Relaxed structures from a DFT study of interstitial B at the coincidence interface of Al3Sc(111) with Ta-terminated WC-type TaN(0001)

They can include metastable forms and reference structures, such as a clean host or a free molecule. Learned potentials proposed many of the starting structures, and made any amorphous part.

A slab (Al54BN36Sc18Ta48), relaxed in r2SCAN with the first 36 atoms held:
157
Lattice="8.6688 5.0049 0 -8.6688 5.0049 0 0 0 36.1" pbc="T T F"
N -0.005 0.007 13.74
N -4.333 2.506 13.737
N -1.443 2.498 13.74
N 1.446 2.506 13.737
N -5.771 5.012 13.74
N -2.895 5.012 13.74
N 0.008 5.012 13.74
N 2.885 5.012 13.74
N 5.788 5.012 13.74
N -4.333 7.503 13.74
N -1.443 7.511 13.737
N 1.446 7.503 13.74
Ta -1.443 0.837 15.244
Ta 1.446 0.835 15.197
Ta -5.78 3.341 15.197
Ta -2.886 3.341 15.197
Ta -0.001 3.341 15.197
Ta 2.894 3.341 15.197
Ta 5.779 3.341 15.197
Ta -4.333 5.842 15.244
Ta -1.443 5.84 15.197
Ta 1.447 5.842 15.244
Ta 4.336 5.84 15.197
Ta 0.004 8.346 15.197
Al -1.443 2.571 17.52
Al 4.336 2.571 17.52
Al -8.611 4.976 17.52
Al -5.834 4.976 17.52
Al -2.831 4.976 17.52
Al -0.055 4.976 17.52
Al 2.948 4.976 17.52
Al 5.724 4.976 17.52
Al 1.446 7.576 17.52
Sc -4.333 2.506 17.713
Sc 1.446 2.506 17.713
Sc -1.443 7.511 17.713
B -1.443 4.173 5.122
Ta -2.924 3.319 6.481
Ta 0.038 3.319 6.481
Ta 2.896 3.333 6.501
Ta 5.784 3.348 6.501
Ta -7.215 5.842 6.501
Ta 4.328 5.842 6.501
Ta 7.226 5.814 6.494
Ta -4.358 5.857 6.494
Ta -1.444 5.884 6.481
Ta 1.471 5.857 6.494
Ta 2.886 8.338 6.501
Ta -0.002 8.352 6.501
N -1.443 2.502 7.956
N 1.466 2.494 7.975
N 4.331 2.508 7.969
N -5.782 5.012 7.969
N -2.892 5.011 7.956
N 0.005 5.011 7.956
N 2.895 5.012 7.969
N 5.782 5.003 7.969
N -1.443 7.534 7.975
N 1.451 7.513 7.969
N 4.316 7.5 7.975
N 0.001 10.008 7.969
Ta -1.443 0.84 9.396
Ta 1.445 0.837 9.4
Ta -5.778 3.342 9.4
Ta -2.887 3.341 9.392
Ta 0 3.341 9.392
Ta 2.891 3.342 9.4
Ta 5.779 3.339 9.4
Ta -4.331 5.841 9.396
Ta -1.444 5.841 9.392
Ta 1.444 5.841 9.396
Ta 4.337 5.842 9.4
Ta 0.003 8.344 9.4
N -4.332 2.507 10.85
N -1.443 2.507 10.847
N 1.445 2.507 10.85
N -2.888 5.008 10.848
N 0.001 5.008 10.847
N -1.443 7.51 10.85
N 0 0.004 10.851
N 4.335 2.504 10.851
N -5.777 5.01 10.851
N 2.89 5.01 10.851
N 5.783 5.009 10.851
N 1.447 7.509 10.851
Ta -1.443 0.838 12.307
Ta 1.446 0.838 12.303
Ta -5.777 3.34 12.303
Ta -2.888 3.34 12.3
Ta 0.001 3.34 12.3
Ta 2.891 3.34 12.303
Ta 5.781 3.34 12.303
Ta -4.333 5.842 12.307
Ta -1.443 5.842 12.3
Ta 1.446 5.842 12.307
Ta 4.336 5.843 12.303
Ta 0.001 8.345 12.303
Sc -1.444 0.838 19.963
Al -5.795 3.352 20.003
Al -2.871 3.353 20.003
Al -0.016 3.352 20.004
Al 2.908 3.353 20.003
Al 5.763 3.352 20.003
Al -7.223 5.82 20.001
Sc -4.333 5.843 19.963
Al -1.444 5.82 20.001
Sc 1.446 5.843 19.963
Al 4.335 5.82 20.001
Al 0.019 8.358 20.003
Al -2.887 1.674 22.372
Al -0.005 1.673 22.372
Al 2.892 1.674 22.372
Sc -7.225 4.178 22.351
Al -4.335 4.183 22.371
Sc -1.446 4.178 22.351
Al 1.444 4.183 22.371
Sc 4.334 4.178 22.351
Al 7.223 4.183 22.371
Al -2.894 6.678 22.372
Al 0.002 6.679 22.372
Al 2.885 6.678 22.372
Al -0.001 0.009 24.733
Sc -4.337 2.513 24.744
Al -1.448 2.514 24.734
Sc 1.442 2.513 24.744
Al 4.332 2.514 24.734
Al -5.782 5.014 24.732
Al -2.89 5.014 24.733
Al -0.003 5.014 24.733
Al 2.889 5.014 24.733
Al 5.776 5.014 24.733
Sc -1.448 7.518 24.744
Al 1.442 7.519 24.734
Sc -1.45 0.849 27.071
Al 1.44 0.88 27.135
Al -5.759 3.336 27.138
Al -2.92 3.335 27.139
Al 0.02 3.336 27.138
Al 2.859 3.335 27.138
Sc -4.339 5.853 27.071
Al -1.449 5.885 27.136
Sc 1.44 5.853 27.071
Al 4.33 5.885 27.136
Al -2.87 8.341 27.137
Al -0.03 8.34 27.138
Sc -7.231 4.191 29.42
Sc -1.452 4.191 29.422
Sc 4.328 4.19 29.421
Al -2.922 1.702 29.59
Al 0.019 1.703 29.593
Al 2.857 1.702 29.589
Al -4.341 4.16 29.592
Al 1.438 4.16 29.592
Al -2.871 6.707 29.593
Al -0.033 6.707 29.589
Al 2.909 6.707 29.594
Al -1.451 9.165 29.593

A slab (Al54BN36Sc18Ta48), relaxed in r2SCAN with the first 36 atoms held:
157
Lattice="8.6688 5.0049 0 -8.6688 5.0049 0 0 0 36.1" pbc="T T F"
N -0.005 0.007 13.74
N -4.333 2.506 13.737
N -1.443 2.498 13.74
N 1.446 2.506 13.737
N -5.771 5.012 13.74
N -2.895 5.012 13.74
N 0.008 5.012 13.74
N 2.885 5.012 13.74
N 5.788 5.012 13.74
N -4.333 7.503 13.74
N -1.443 7.511 13.737
N 1.446 7.503 13.74
Ta -1.443 0.837 15.244
Ta 1.446 0.835 15.197
Ta -5.78 3.341 15.197
Ta -2.886 3.341 15.197
Ta -0.001 3.341 15.197
Ta 2.894 3.341 15.197
Ta 5.779 3.341 15.197
Ta -4.333 5.842 15.244
Ta -1.443 5.84 15.197
Ta 1.447 5.842 15.244
Ta 4.336 5.84 15.197
Ta 0.004 8.346 15.197
Al -1.443 2.571 17.52
Al 4.336 2.571 17.52
Al -8.611 4.976 17.52
Al -5.834 4.976 17.52
Al -2.831 4.976 17.52
Al -0.055 4.976 17.52
Al 2.948 4.976 17.52
Al 5.724 4.976 17.52
Al 1.446 7.576 17.52
Sc -4.333 2.506 17.713
Sc 1.446 2.506 17.713
Sc -1.443 7.511 17.713
B 0.001 0.003 5.066
Ta -1.467 0.851 6.457
Ta 1.469 0.852 6.458
Ta 0.001 3.3 6.499
Ta -5.813 3.361 6.498
Ta -2.918 3.352 6.504
Ta 2.92 3.352 6.503
Ta 5.815 3.361 6.499
Ta -1.439 5.811 6.504
Ta 1.442 5.812 6.504
Ta -4.308 5.862 6.504
Ta 4.31 5.861 6.503
Ta 0.001 8.319 6.458
N 0.001 0.004 7.965
N -4.346 2.513 7.968
N -1.448 2.522 7.979
N 1.451 2.522 7.979
N 4.348 2.513 7.969
N -5.762 5.005 7.979
N -2.888 5.008 7.977
N 0.001 4.994 7.969
N 2.891 5.008 7.977
N 5.764 5.004 7.979
N -1.455 7.499 7.979
N 1.458 7.499 7.979
Ta -1.444 0.838 9.386
Ta 1.447 0.838 9.385
Ta -5.78 3.341 9.397
Ta -2.89 3.34 9.4
Ta 0.001 3.338 9.397
Ta 2.893 3.34 9.4
Ta 5.782 3.341 9.397
Ta -4.332 5.844 9.4
Ta -1.443 5.841 9.4
Ta 1.446 5.841 9.4
Ta 4.335 5.844 9.4
Ta 0.001 8.345 9.385
N 0 0.004 10.845
N -4.336 2.507 10.855
N -1.444 2.503 10.852
N 1.447 2.504 10.851
N 4.338 2.506 10.856
N -5.778 5.011 10.852
N -2.889 5.009 10.855
N 0.002 5.006 10.856
N 2.89 5.009 10.855
N 5.783 5.01 10.852
N -1.442 7.511 10.851
N 1.444 7.51 10.852
Ta -1.443 0.837 12.303
Ta 1.446 0.838 12.297
Ta -5.779 3.34 12.301
Ta -2.889 3.34 12.302
Ta 0.002 3.339 12.301
Ta 2.891 3.34 12.302
Ta 5.782 3.34 12.301
Ta -4.333 5.843 12.307
Ta -1.443 5.843 12.302
Ta 1.446 5.843 12.307
Ta 4.336 5.843 12.302
Ta 0.001 8.345 12.297
Sc -1.444 0.838 19.963
Al -5.795 3.352 20.003
Al -2.871 3.353 20.003
Al -0.016 3.351 20.003
Al 2.908 3.352 20.003
Al 5.763 3.351 20.003
Al -7.223 5.82 20.001
Sc -4.333 5.843 19.963
Al -1.444 5.82 20.001
Sc 1.446 5.843 19.963
Al 4.335 5.82 20.001
Al 0.018 8.357 20.003
Al -2.887 1.674 22.372
Al -0.004 1.673 22.372
Al 2.892 1.674 22.372
Sc -7.225 4.178 22.351
Al -4.335 4.182 22.371
Sc -1.446 4.178 22.351
Al 1.444 4.182 22.371
Sc 4.334 4.178 22.351
Al 7.223 4.182 22.371
Al -2.894 6.678 22.372
Al 0.002 6.679 22.372
Al 2.885 6.678 22.373
Al -0.001 0.009 24.733
Sc -4.337 2.513 24.744
Al -1.447 2.514 24.734
Sc 1.442 2.513 24.744
Al 4.332 2.513 24.734
Al -5.782 5.014 24.732
Al -2.89 5.014 24.733
Al -0.003 5.014 24.733
Al 2.889 5.014 24.733
Al 5.776 5.014 24.733
Sc -1.447 7.518 24.744
Al 1.442 7.518 24.734
Sc -1.45 0.848 27.072
Al 1.44 0.88 27.135
Al -5.759 3.335 27.138
Al -2.92 3.334 27.139
Al 0.02 3.336 27.138
Al 2.859 3.334 27.138
Sc -4.339 5.853 27.071
Al -1.449 5.885 27.136
Sc 1.44 5.853 27.072
Al 4.33 5.884 27.136
Al -2.869 8.341 27.137
Al -0.03 8.34 27.138
Sc -7.23 4.191 29.42
Sc -1.452 4.191 29.422
Sc 4.328 4.189 29.42
Al -2.922 1.702 29.59
Al 0.019 1.702 29.594
Al 2.856 1.702 29.59
Al -4.341 4.16 29.593
Al 1.438 4.16 29.592
Al -2.87 6.707 29.594
Al -0.032 6.707 29.59
Al 2.909 6.707 29.595
Al -1.451 9.164 29.593

A slab (Al54BN36Sc18Ta48), relaxed in r2SCAN with the first 36 atoms held:
157
Lattice="8.6688 5.0049 0 -8.6688 5.0049 0 0 0 36.1" pbc="T T F"
N -0.005 0.007 13.74
N -4.333 2.506 13.737
N -1.443 2.498 13.74
N 1.446 2.506 13.737
N -5.771 5.012 13.74
N -2.895 5.012 13.74
N 0.008 5.012 13.74
N 2.885 5.012 13.74
N 5.788 5.012 13.74
N -4.333 7.503 13.74
N -1.443 7.511 13.737
N 1.446 7.503 13.74
Ta -1.443 0.837 15.244
Ta 1.446 0.835 15.197
Ta -5.78 3.341 15.197
Ta -2.886 3.341 15.197
Ta -0.001 3.341 15.197
Ta 2.894 3.341 15.197
Ta 5.779 3.341 15.197
Ta -4.333 5.842 15.244
Ta -1.443 5.84 15.197
Ta 1.447 5.842 15.244
Ta 4.336 5.84 15.197
Ta 0.004 8.346 15.197
Al -1.443 2.571 17.52
Al 4.336 2.571 17.52
Al -8.611 4.976 17.52
Al -5.834 4.976 17.52
Al -2.831 4.976 17.52
Al -0.055 4.976 17.52
Al 2.948 4.976 17.52
Al 5.724 4.976 17.52
Al 1.446 7.576 17.52
Sc -4.333 2.506 17.713
Sc 1.446 2.506 17.713
Sc -1.443 7.511 17.713
Ta -1.444 0.838 6.499
Ta 1.446 0.838 6.499
Ta -5.778 3.34 6.499
Ta -2.888 3.34 6.499
Ta 0.001 3.34 6.499
Ta 2.891 3.34 6.499
Ta 5.78 3.34 6.499
Ta -4.333 5.843 6.499
Ta -1.444 5.843 6.499
Ta 1.446 5.843 6.499
Ta 4.336 5.843 6.499
Ta 0.001 8.345 6.499
N 0.001 0.004 7.973
N -4.333 2.506 7.973
N -1.443 2.506 7.973
N 1.446 2.506 7.973
N 4.336 2.506 7.973
N -5.778 5.009 7.973
N -2.888 5.009 7.973
N 0.001 5.009 7.973
N 2.891 5.009 7.973
N 5.781 5.009 7.973
N -1.443 7.511 7.973
N 1.446 7.511 7.973
Ta -1.443 0.838 9.396
Ta 1.446 0.838 9.396
Ta -5.778 3.34 9.396
Ta -2.888 3.34 9.396
Ta 0.001 3.34 9.396
Ta 2.891 3.34 9.396
Ta 5.781 3.34 9.396
Ta -4.333 5.843 9.396
Ta -1.443 5.843 9.396
Ta 1.446 5.843 9.396
Ta 4.336 5.843 9.396
Ta 0.001 8.345 9.396
N 0.001 0.004 10.851
N -4.333 2.506 10.851
N -1.443 2.505 10.851
N 1.446 2.506 10.851
N 4.336 2.505 10.851
N -5.777 5.009 10.851
N -2.889 5.009 10.851
N 0.002 5.009 10.851
N 2.89 5.009 10.851
N 5.782 5.009 10.851
N -1.443 7.511 10.851
N 1.446 7.51 10.851
Ta -1.443 0.838 12.307
Ta 1.446 0.838 12.302
Ta -5.778 3.34 12.302
Ta -2.888 3.34 12.302
Ta 0.001 3.34 12.302
Ta 2.891 3.34 12.302
Ta 5.781 3.34 12.302
Ta -4.333 5.843 12.307
Ta -1.444 5.843 12.302
Ta 1.446 5.843 12.307
Ta 4.336 5.843 12.301
Ta 0.001 8.345 12.301
Sc -1.443 0.839 19.958
Al -5.797 3.353 20.002
Al -2.871 3.353 20.002
Al -0.016 3.352 20.002
Al 2.91 3.353 20.001
Al 5.762 3.352 20.002
Al -7.222 5.82 20.001
Sc -4.333 5.843 19.969
Al -1.445 5.821 20.001
Sc 1.446 5.844 19.957
Al 4.335 5.822 20.001
Al 0.018 8.357 20.001
Al -2.89 1.675 22.364
Al -0.002 1.675 22.364
Sc -7.224 4.179 22.351
Al -4.335 4.188 22.378
Sc -1.447 4.178 22.352
Al 1.445 4.178 22.362
Sc 4.334 4.175 22.352
Al 7.223 4.178 22.362
Al -5.77 6.674 22.38
Al -2.9 6.674 22.381
Al -0.001 6.679 22.364
Al 2.887 6.681 22.364
Al 0.005 0.012 24.721
Al -1.452 2.518 24.721
Sc 1.433 2.518 24.739
Al -2.907 5.024 24.749
Al -0.009 5.017 24.721
Al 2.891 5.008 24.722
Al 5.774 5.008 24.722
Sc -1.44 7.523 24.74
Al 1.446 7.524 24.722
Sc 4.332 7.507 24.741
Al -5.766 5.024 24.75
Al -4.337 7.5 24.751
Sc -1.449 0.848 27.021
Sc 1.442 5.853 27.021
Al 1.421 0.875 27.117
Al -2.908 3.32 27.119
Al 0 3.348 27.147
Al 2.853 3.354 27.12
Al 5.807 3.354 27.119
Al -1.428 5.88 27.119
Al 4.331 5.861 27.15
Al 2.9 8.326 27.119
Al -0.008 8.351 27.148
Sc -4.338 5.852 27.22
Sc 4.328 4.078 29.449
Sc -7.134 4.247 29.448
Sc -1.546 4.246 29.448
Al 2.554 1.875 29.541
Al -4.339 3.806 29.54
Al -2.563 6.883 29.544
Al -0.087 1.72 29.597
Al 1.366 4.243 29.6
Al 7.294 4.244 29.601
Al 2.875 6.598 29.601
Al 5.784 6.601 29.594
Al 0.077 6.726 29.589
B -4.338 5.856 29.893

A slab (Al54BN36Sc18Ta48), relaxed in r2SCAN with the first 36 atoms held:
157
Lattice="8.6688 5.0049 0 -8.6688 5.0049 0 0 0 36.1" pbc="T T F"
N -0.005 0.007 13.74
N -4.333 2.506 13.737
N -1.443 2.498 13.74
N 1.446 2.506 13.737
N -5.771 5.012 13.74
N -2.895 5.012 13.74
N 0.008 5.012 13.74
N 2.885 5.012 13.74
N 5.788 5.012 13.74
N -4.333 7.503 13.74
N -1.443 7.511 13.737
N 1.446 7.503 13.74
Ta -1.443 0.837 15.244
Ta 1.446 0.835 15.197
Ta -5.78 3.341 15.197
Ta -2.886 3.341 15.197
Ta -0.001 3.341 15.197
Ta 2.894 3.341 15.197
Ta 5.779 3.341 15.197
Ta -4.333 5.842 15.244
Ta -1.443 5.84 15.197
Ta 1.447 5.842 15.244
Ta 4.336 5.84 15.197
Ta 0.004 8.346 15.197
Al -1.443 2.571 17.52
Al 4.336 2.571 17.52
Al -8.611 4.976 17.52
Al -5.834 4.976 17.52
Al -2.831 4.976 17.52
Al -0.055 4.976 17.52
Al 2.948 4.976 17.52
Al 5.724 4.976 17.52
Al 1.446 7.576 17.52
Sc -4.333 2.506 17.713
Sc 1.446 2.506 17.713
Sc -1.443 7.511 17.713
Ta -1.444 0.838 6.499
Ta 1.446 0.838 6.499
Ta -5.778 3.34 6.499
Ta -2.888 3.341 6.499
Ta 0.001 3.341 6.499
Ta 2.891 3.34 6.499
Ta 5.78 3.34 6.499
Ta -4.333 5.843 6.499
Ta -1.444 5.843 6.499
Ta 1.446 5.843 6.499
Ta 4.336 5.843 6.499
Ta 0.001 8.345 6.499
N 0.001 0.004 7.973
N -4.333 2.506 7.973
N -1.443 2.506 7.973
N 1.446 2.506 7.973
N 4.336 2.506 7.973
N -5.778 5.009 7.973
N -2.888 5.009 7.973
N 0.001 5.009 7.973
N 2.891 5.009 7.973
N 5.781 5.009 7.973
N -1.444 7.511 7.973
N 1.446 7.511 7.973
Ta -1.443 0.838 9.396
Ta 1.446 0.838 9.396
Ta -5.778 3.34 9.396
Ta -2.888 3.34 9.396
Ta 0.001 3.34 9.396
Ta 2.891 3.34 9.396
Ta 5.781 3.34 9.396
Ta -4.333 5.843 9.396
Ta -1.444 5.843 9.396
Ta 1.446 5.843 9.396
Ta 4.336 5.843 9.396
Ta 0.001 8.345 9.396
N 0 0.004 10.851
N -4.333 2.506 10.851
N -1.443 2.505 10.851
N 1.446 2.506 10.851
N 4.336 2.505 10.851
N -5.777 5.009 10.851
N -2.889 5.009 10.851
N 0.002 5.009 10.851
N 2.89 5.009 10.851
N 5.782 5.009 10.851
N -1.443 7.511 10.851
N 1.446 7.51 10.851
Ta -1.443 0.838 12.307
Ta 1.446 0.838 12.301
Ta -5.778 3.34 12.302
Ta -2.888 3.34 12.302
Ta 0.002 3.34 12.302
Ta 2.891 3.34 12.301
Ta 5.781 3.34 12.302
Ta -4.333 5.843 12.307
Ta -1.443 5.843 12.302
Ta 1.446 5.843 12.307
Ta 4.336 5.843 12.301
Ta 0.001 8.345 12.302
Sc -1.445 0.837 19.958
Al -5.796 3.35 20.002
Al -2.871 3.351 20.002
Al -0.017 3.352 20
Al 2.909 3.353 20
Al 5.762 3.35 20.002
Al -7.223 5.819 19.997
Sc -4.332 5.842 19.958
Al -1.443 5.819 20.001
Sc 1.446 5.844 19.97
Al 4.334 5.819 20.001
Al 0.02 8.356 20.001
Al -2.89 1.674 22.364
Al -0.004 1.672 22.353
Al 2.892 1.671 22.354
Sc -7.224 4.171 22.352
Al -4.333 4.177 22.362
Sc -1.441 4.179 22.354
Al 1.444 4.19 22.373
Sc 4.329 4.178 22.354
Al 7.222 4.177 22.361
Al -2.892 6.679 22.363
Al 0.009 6.675 22.383
Al 2.88 6.674 22.384
Sc -4.322 2.521 24.742
Al -1.44 2.516 24.717
Sc 1.442 2.497 24.705
Al 4.324 2.516 24.716
Al -5.782 5.002 24.713
Al -2.88 5.019 24.726
Al 5.766 5.018 24.726
Sc -1.463 7.525 24.74
Al -0.002 10.007 24.713
Al 0.017 5.029 24.764
Al 2.868 5.028 24.763
Al 1.442 7.494 24.764
Sc -1.436 0.848 27.02
Sc -4.351 5.853 27.02
Al 1.441 0.837 27.066
Al 0.056 3.315 27.107
Al 2.825 3.314 27.104
Al -5.748 3.354 27.119
Al -1.468 5.913 27.131
Al 4.351 5.913 27.132
Al -0.04 8.359 27.12
Al -2.869 3.363 27.163
Al 5.75 3.366 27.162
Sc 1.441 5.831 27.27
B 1.445 3.703 28.957
Sc -7.23 4.205 29.41
Sc -1.233 4.3 29.434
Sc 4.106 4.297 29.432
Al 0.11 1.758 29.475
Al 2.768 1.757 29.468
Al -2.753 1.779 29.59
Al -4.222 4.284 29.576
Al 7.101 4.284 29.573
Al -3.037 6.783 29.595
Al -0.332 6.963 29.59
Al 3.211 6.964 29.591
Al 1.44 5.269 30.404
